Relaxed surfaces of ThNC (C2/m)

Miller indices refer to the conventional cell with roughly a = 7.0 Å, b = 3.9 Å, c = 7.3 Å, beta = 95.7°. A slab's termination, or an adsorbate's site, needn't be the most stable one. Unless it was free, the lattice is the bulk crystal's, which may come from another functional.

A (11-1) slab (10 C, 10 N and 10 Th atoms), relaxed in r2SCAN:
30
Lattice="4.0265 0 0 1.5457 7.9732 0 0 0 30.0565" pbc="T T F"
N 1.797 4.418 8.01
C 3.761 0.471 8.378
Th 3.805 5.413 8.639
Th 1.809 2.375 8.884
C 1.831 7.471 8.951
N 3.802 3.279 9.681
N 3.859 5.897 10.968
C 1.839 1.785 11.501
Th 1.839 6.874 11.763
Th 3.866 3.751 11.974
C 2.325 0.876 12.213
N 1.845 4.732 12.754
N 1.904 7.301 14.128
C 3.873 3.204 14.726
Th 2.362 0.296 14.951
Th 1.907 5.163 15.106
C 4.423 2.255 15.33
N 3.911 6.131 15.928
N 2.424 0.727 17.302
C 1.945 4.582 17.844
Th 0.403 1.708 18.083
Th 3.976 6.558 18.294
C 2.43 3.674 18.555
N 1.956 7.534 19.088
N 0.468 2.18 20.375
C 3.984 5.961 21.105
Th 2.46 3.083 21.172
Th 0.465 0.045 21.418
C 4.534 4.987 21.679
N 2.473 1.04 22.046

A (201) slab (10 C, 10 N and 10 Th atoms), relaxed in r2SCAN:
30
Lattice="3.9654 0 0 -1.9827 8.3987 0 0 0 29.7675" pbc="T T F"
N 0 2.899 8.037
Th 1.983 3.97 8.619
C 0 7.369 8.591
C 0 6.129 8.794
Th 0 0.925 9.05
N 1.983 1.906 9.827
N 1.983 4.637 10.876
Th 0 5.73 11.611
C 0 0.601 11.814
C 1.983 7.746 11.818
Th 1.983 2.596 12.074
N 0 3.686 12.816
N 0 6.395 13.91
Th 1.983 7.475 14.676
C 1.983 1.09 14.855
C 1.983 2.341 14.913
Th 0 4.355 15.092
N 1.983 5.435 15.858
N 1.983 8.144 16.951
Th 1.983 0.835 17.694
C 0 4.084 17.949
C 0 2.831 17.954
Th 1.983 6.1 18.156
N 0 7.193 18.892
N 1.983 1.526 19.941
Th 0 2.507 20.717
C 1.983 5.701 20.973
Th 0 7.86 21.149
C 1.983 4.461 21.176
N 0 0.533 21.731

A (001) slab (4 C, 4 N and 4 Th atoms), relaxed in r2SCAN:
12
Lattice="3.9654 0 0 -1.9827 3.5045 0 0 0 28.4666" pbc="T T F"
N 0 2.817 7.956
Th 1.983 1.617 8.46
C 0 0.453 10.106
C 1.983 3.196 11.103
Th 0 2.054 12.767
N 1.983 0.851 13.332
N 0 2.047 15.135
Th 1.983 0.844 15.7
C 1.983 3.206 17.364
C 1.983 2.445 18.361
Th 0 1.28 20.007
N 1.983 0.081 20.511

A (312) slab (12 C, 12 N and 12 Th atoms), relaxed in r2SCAN:
36
Lattice="6.9037 0 0 -0.3789 8.6212 0 0 0 25.6881" pbc="T T F"
Th 4.124 6.324 7.974
N 1.973 6.773 8.183
C 3.182 3.964 8.6
C 2.907 2.741 8.652
N 4.154 8.127 9.196
Th 2.384 0.13 9.415
Th 0.917 5.197 9.579
N 5.479 5.681 9.691
C 0.109 1.55 10.253
C 6.682 2.748 10.408
N 0.892 7.203 10.813
Th 5.478 7.739 11.039
Th 4.39 4.112 11.208
N 2.08 4.637 11.518
C 3.551 0.462 11.927
C 3.254 1.675 12.018
N 4.426 6.137 12.447
Th 2.094 6.628 12.78
Th 0.944 3.055 12.909
N 5.515 3.546 13.241
C -0.216 8.008 13.67
C 6.769 0.6 13.761
N 0.958 5.046 14.171
Th 5.551 5.572 14.48
Th 4.463 1.944 14.649
N 2.146 2.48 14.875
C 3.259 6.935 15.28
C 2.929 8.134 15.435
N 4.463 4.002 15.997
Th 2.121 4.487 16.109
Th 1.033 0.932 16.274
N 5.787 1.556 16.493
C 0.13 6.942 17.036
C -0.145 5.719 17.088
N 1.064 2.91 17.505
Th 5.817 3.36 17.714

A (31-2) slab (12 C, 12 N and 12 Th atoms), relaxed in r2SCAN:
36
Lattice="6.9037 0 0 -0.2373 8.1182 0 0 0 25.9923" pbc="T T F"
Th 5.857 5.299 7.977
C 0.704 0.342 8.235
N 1.099 4.849 8.169
C -0.063 7.528 8.884
N 5.791 3.376 8.958
Th 1.069 2.772 9.188
Th 2.222 6.246 9.68
N 4.549 5.751 9.793
C 3.221 1.287 10.045
N 2.244 4.141 10.713
C 3.703 0.403 10.788
Th 4.547 3.569 10.895
Th 5.692 7.107 11.431
C 0.028 2.112 11.567
N 1.111 6.611 11.709
N 5.684 4.978 12.442
C 0.177 1.363 12.559
Th 1.105 4.477 12.752
Th 2.286 7.985 13.24
C 3.452 2.98 13.433
N 4.611 7.483 13.55
N 2.281 5.85 14.283
C 3.601 2.231 14.425
Th 4.603 5.354 14.562
Th 5.986 0.774 15.097
C -0.074 3.94 15.204
N 1.385 0.202 15.28
C 0.408 3.056 15.947
N 5.746 6.71 16.199
Th 1.17 6.215 16.313
Th 2.559 1.571 16.804
N 4.741 0.967 17.035
C 3.454 4.933 17.108
C 2.925 4.001 17.757
N 2.292 7.612 17.823
Th 4.438 7.162 18.015

A (111) slab (10 C, 10 N and 10 Th atoms), relaxed in r2SCAN:
30
Lattice="4.0265 0 0 1.4243 8.2279 0 0 0 30.2507" pbc="T T F"
Th 1.663 4.621 7.955
N 3.676 4.505 8.911
C 1.705 2.316 9.033
N 1.656 6.483 8.992
C 1.952 1.139 9.376
Th 3.669 6.767 10.125
Th 3.745 2.962 10.883
N 3.738 5.123 11.869
C 1.689 7.648 11.95
C 3.768 0.527 12.216
N 1.726 3.003 12.159
Th 1.717 5.126 13.167
Th 1.788 1.47 13.981
C 3.753 6.12 14.922
N 1.779 3.602 15.01
N 3.793 1.479 15.24
C 3.243 7.19 15.329
Th 3.784 3.611 16.27
Th 5.279 8.183 17.084
C 1.804 4.555 18.035
N 3.846 2.078 18.092
C 1.281 5.662 18.301
N 3.259 8.187 18.382
Th 1.828 2.12 19.368
Th 3.327 6.543 20.125
C 3.62 3.943 20.875
C 3.868 2.766 21.218
N 1.896 0.577 21.34
N 1.314 6.826 21.259
Th 3.909 0.461 22.296
